Relaxed surfaces of Ca4Ta2O9 (P3c1)

Miller indices refer to the conventional cell with roughly a = 5.6 Å, c = 14.3 Å. A slab's termination, or an adsorbate's site, needn't be the most stable one. Unless it was free, the lattice is the bulk crystal's, which may come from another functional.

A (11-20) slab (32 Ca, 72 O and 16 Ta atoms), relaxed in r2SCAN with the first 48 atoms held:
120
Lattice="9.7398 0 0 0 14.3893 0 0 0 26.8435" pbc="T T F"
O 6.697 8.469 11.408
O 3.196 13.006 11.447
O 0.046 3.559 11.518
Ca 4.87 0.156 12.016
Ca 1.623 1.733 12.016
Ta 8.116 2.458 12.016
Ca 4.87 4.072 12.016
Ta 1.623 4.914 12.016
Ca 8.116 6.505 12.016
Ca 4.87 7.351 12.016
Ca 1.623 8.927 12.016
Ta 8.116 9.653 12.016
Ca 4.87 11.267 12.016
Ta 1.623 12.109 12.016
Ca 8.116 13.7 12.016
O 0.046 10.754 12.514
O 6.697 1.274 12.624
O 3.196 5.812 12.585
O 9.353 1.274 12.941
O 0.344 5.812 13.093
O 2.843 10.754 13.133
O 6.2 5.812 13.181
O 6.851 10.754 13.212
O 3.429 1.274 13.294
O 8.299 8.469 13.549
O 1.981 3.559 13.631
O 7.713 3.559 13.71
O 1.33 13.006 13.663
O 5.214 13.006 13.75
O 4.483 8.469 13.903
O 1.827 8.469 14.219
O 4.916 3.559 14.33
O 8.066 13.006 14.258
Ca 0 0.156 14.828
Ca 6.493 1.733 14.828
Ta 3.247 2.458 14.828
Ca 0 4.072 14.828
Ta 6.493 4.914 14.828
Ca 3.247 6.505 14.828
Ca 0 7.351 14.828
Ca 6.493 8.927 14.828
Ta 3.247 9.653 14.828
Ca 0 11.267 14.828
Ta 6.493 12.109 14.828
Ca 3.247 13.7 14.828
O 4.916 10.754 15.325
O 1.827 1.274 15.436
O 8.066 5.812 15.397
O 3.29 0.866 7.904
O 6.723 3.835 8.086
O 2.719 11.235 8.089
Ca 3.949 13.09 8.145
O 3.861 8.246 8.199
O 2.699 3.879 8.266
O 7.079 6.913 8.523
O 8.53 12.608 8.478
O 6.039 13.886 8.476
O 1.153 8.909 8.699
O 5.523 11.112 8.687
Ca 3.321 6.016 8.957
Ta 2.851 9.625 9.025
Ca 6.448 1.772 9.134
Ta 3.062 2.237 9.121
Ca 9.715 0.014 9.197
Ca 9.418 7.327 9.186
Ca 5.903 8.795 9.231
Ta 6.818 5.185 9.316
Ca 0.076 10.975 9.327
Ta 6.801 12.339 9.252
Ca 0.47 3.893 9.399
O 1.341 1.685 9.661
O 8.59 5.408 9.944
O 5.173 5.701 10.211
O 4.536 1.825 10.254
O 1.447 5.889 10.303
O 7.782 10.717 10.313
O 8.27 1.249 10.379
O 1.868 10.689 10.59
O 3.897 9.102 10.666
O 6.911 3.636 10.884
O 0.351 13.057 10.91
O 2.676 3.555 10.983
O 6.298 12.907 10.995
O 9.336 8.411 11.091
O 4.467 1.217 15.752
O 1.428 5.713 15.848
O 5.221 5.863 15.934
O 7.546 10.75 15.86
O 2.041 10.831 15.959
O 8.767 1.907 16.177
O 6.738 3.494 16.254
O 2.912 3.522 16.531
O 3.4 8.443 16.464
O 6.317 13.084 16.54
O 9.406 9.02 16.59
O 0.303 12.896 16.633
O 3.72 12.603 16.899
O 6.21 8.879 17.182
Ca 5.34 11.088 17.444
Ca 4.946 3.781 17.516
Ta 1.948 12.38 17.528
Ca 1.033 1.6 17.612
Ta 1.931 5.145 17.592
Ca 4.845 7.209 17.647
Ca 4.548 0.133 17.658
Ca 1.578 8.967 17.709
Ta 7.932 9.432 17.722
Ta 7.721 2.431 17.819
Ca 8.191 13.211 17.886
O 6.023 1.715 18.145
O 0.654 3.917 18.157
O 2.209 14.108 18.32
O 3.66 5.413 18.366
O 1.169 6.692 18.367
O 8.731 1.051 18.644
O 7.569 11.073 18.577
Ca 8.819 5.896 18.698
O 7.589 4.04 18.754
O 1.853 11.029 18.757
O 8.16 8.06 18.939

A (11-20) slab (48 Ca, 108 O and 24 Ta atoms), relaxed in r2SCAN with the first 66 atoms held:
180
Lattice="9.7398 0 0 0 14.3893 0 0 0 32.4667" pbc="T T F"
O 6.2 5.812 13.181
O 6.851 10.754 13.212
O 3.429 1.274 13.294
O 8.299 8.469 13.549
O 1.981 3.559 13.631
O 7.713 3.559 13.71
O 1.33 13.006 13.663
O 5.214 13.006 13.75
O 4.483 8.469 13.903
O 1.827 8.469 14.219
O 4.916 3.559 14.33
O 8.066 13.006 14.258
Ca 0 0.156 14.828
Ca 6.493 1.733 14.828
Ta 3.247 2.458 14.828
Ca 0 4.072 14.828
Ta 6.493 4.914 14.828
Ca 3.247 6.505 14.828
Ca 0 7.351 14.828
Ca 6.493 8.927 14.828
Ta 3.247 9.653 14.828
Ca 0 11.267 14.828
Ta 6.493 12.109 14.828
Ca 3.247 13.7 14.828
O 4.916 10.754 15.325
O 1.827 1.274 15.436
O 8.066 5.812 15.397
O 4.483 1.274 15.753
O 5.214 5.812 15.905
O 7.713 10.754 15.945
O 1.33 5.812 15.993
O 1.981 10.754 16.024
O 8.299 1.274 16.106
O 6.851 3.559 16.443
O 3.429 8.469 16.361
O 2.843 3.559 16.522
O 6.2 13.006 16.474
O 0.344 13.006 16.562
O 9.353 8.469 16.714
O 6.697 8.469 17.031
O 0.046 3.559 17.141
O 3.196 13.006 17.07
Ca 4.87 0.156 17.639
Ca 1.623 1.733 17.639
Ta 8.116 2.458 17.639
Ca 4.87 4.072 17.639
Ta 1.623 4.914 17.639
Ca 8.116 6.505 17.639
Ca 4.87 7.351 17.639
Ca 1.623 8.927 17.639
Ta 8.116 9.653 17.639
Ca 4.87 11.267 17.639
Ta 1.623 12.109 17.639
Ca 8.116 13.7 17.639
O 0.046 10.754 18.137
O 6.697 1.274 18.247
O 3.196 5.812 18.208
O 9.353 1.274 18.564
O 0.344 5.812 18.717
O 6.2 5.812 18.804
O 2.843 10.754 18.757
O 6.851 10.754 18.836
O 3.429 1.274 18.918
O 8.299 8.469 19.172
O 1.981 3.559 19.254
O 1.33 13.006 19.286
O 3.112 0.808 8.068
O 6.85 3.873 8.128
O 3.922 8.31 8.178
O 2.544 11.245 8.161
O 2.62 3.877 8.287
O 7.094 6.932 8.523
O 8.446 12.661 8.558
Ca 3.74 13.067 8.663
O 5.895 13.871 8.688
O 1.211 8.828 8.761
Ca 3.259 6.041 8.916
Ta 2.871 9.616 9.041
Ca 6.429 1.809 9.122
O 5.309 11.129 9.064
Ca 9.695 0.074 9.186
Ta 2.975 2.268 9.19
Ta 6.805 5.238 9.35
Ca 9.382 7.346 9.275
Ca 5.952 8.825 9.256
Ca 0.111 11.032 9.284
Ta 6.742 12.337 9.384
Ca 0.315 3.874 9.521
O 1.269 1.743 9.792
O 8.525 5.476 10.104
O 5.098 5.669 10.155
O 7.786 10.604 10.219
O 8.281 1.382 10.312
O 4.521 1.903 10.267
O 1.43 5.883 10.328
O 1.843 10.669 10.641
O 3.826 9.036 10.717
O 6.862 3.653 10.893
O 0.46 13.098 10.867
O 2.653 3.569 11.019
O 6.448 12.874 11.144
O 9.374 8.405 11.169
O 3.287 12.916 11.286
O 6.695 8.431 11.384
O 0.008 3.58 11.693
Ca 4.873 0.134 11.914
Ca 4.813 3.876 11.926
Ta 8.057 2.511 11.998
Ta 1.684 4.964 12.04
Ca 4.86 7.336 11.979
Ca 1.684 8.888 12.017
Ta 8.118 9.655 12.009
Ca 4.856 11.099 11.985
Ta 1.695 12.117 11.977
Ca 1.548 1.782 12.121
Ca 8.282 13.704 12.143
Ca 8.172 6.498 12.209
O 9.698 10.823 12.507
O 6.653 1.307 12.569
O 3.221 5.878 12.608
O 9.285 1.232 12.913
O 0.389 5.837 13.146
O 2.85 10.794 13.181
O 7.72 3.6 19.286
O 5.258 13.032 19.32
O 4.415 8.427 19.554
O 1.783 8.502 19.898
O 8.091 13.072 19.859
O 4.828 3.629 19.96
Ca 3.412 6.509 20.323
Ca 6.418 8.977 20.346
Ca 3.303 13.692 20.258
Ca 6.554 1.693 20.45
Ta 6.554 12.158 20.427
Ca 9.73 0.141 20.488
Ta 3.249 2.461 20.458
Ca 9.726 3.905 20.482
Ta 6.565 4.922 20.49
Ta 3.187 9.705 20.468
Ca 9.683 11.07 20.54
Ca 0.003 7.329 20.552
O 4.877 10.774 20.774
O 1.825 1.237 21.082
O 8.157 5.721 21.18
O 4.504 1.211 21.298
O 1.578 5.679 21.322
O 7.523 10.763 21.448
O 5.33 5.904 21.6
O 1.992 10.848 21.574
O 8.696 1.841 21.75
O 6.713 3.474 21.826
O 6.3 13.077 22.138
O 2.916 3.41 22.248
O 3.411 8.577 22.155
O 9.391 9.098 22.2
O 0.228 12.863 22.311
O 3.655 12.671 22.362
O 6.138 8.938 22.675
Ca 5.185 11.068 22.946
Ta 1.872 5.142 23.083
Ta 1.935 12.433 23.117
Ca 4.512 0.151 23.192
Ca 1.082 1.63 23.211
Ca 4.981 3.837 23.183
Ca 4.825 7.269 23.28
Ca 1.559 9.003 23.345
Ta 7.845 9.463 23.276
Ta 7.74 2.421 23.425
O 0.439 3.934 23.403
Ca 8.129 13.235 23.55
O 6.08 1.634 23.706
Ca 8.61 5.873 23.804
O 1.025 6.676 23.779
O 3.576 5.467 23.908
O 2.224 14.127 23.944
O 7.49 11.072 24.18
O 8.792 1.115 24.289
O 7.414 4.05 24.306
O 1.98 11.068 24.339
O 7.982 8.002 24.398
